Relaxed point defects in N3Be3Al (R3m)

Each is one defect in a periodic cell, named by the atoms that it adds and removes. Nearby atoms may have rearranged, and its site needn't be the most stable one. Unless it was free, the lattice is the bulk crystal's, which may come from another functional.

One interstitial H atom (Al4Be12HN12, net moment 1 μB), relaxed in r2SCAN with the lattice free:
29
Lattice="-5.9637 0 0 8.9455 5.1643 0.0002 -5.9637 -3.4431 -7.3767" pbc="T T T"
N -7.445 -0.871 -7.214
N -2.952 1.677 -7.214
N -0.01 1.677 -7.214
N -4.463 -0.894 -7.077
Be -10.427 -2.584 -6.618
Be -5.928 -0.048 -6.618
Be -2.999 -0.048 -6.618
Be -7.445 -2.615 -6.514
Be -7.445 -0.873 -5.153
Be -2.955 1.678 -5.153
Be -0.008 1.678 -5.153
Be -4.463 -0.893 -5.112
N -5.952 -0.034 -4.924
N -2.975 -0.034 -4.924
N 1.5 2.549 -4.905
N -1.481 2.552 -4.925
Al -5.947 -0.037 -3.037
Al -2.98 -0.037 -3.037
Al 1.5 2.549 -3.02
Al -1.481 2.558 -3.037
N -7.445 -0.895 -2.395
N -4.463 -0.894 -2.375
N -2.973 1.689 -2.395
N 0.01 1.689 -2.395
Be -2.565 1.454 -0.835
Be -0.398 1.454 -0.835
Be 7.464 4.741 -0.834
H 1.5 2.55 -0.718
Be 4.482 4.271 -0.723
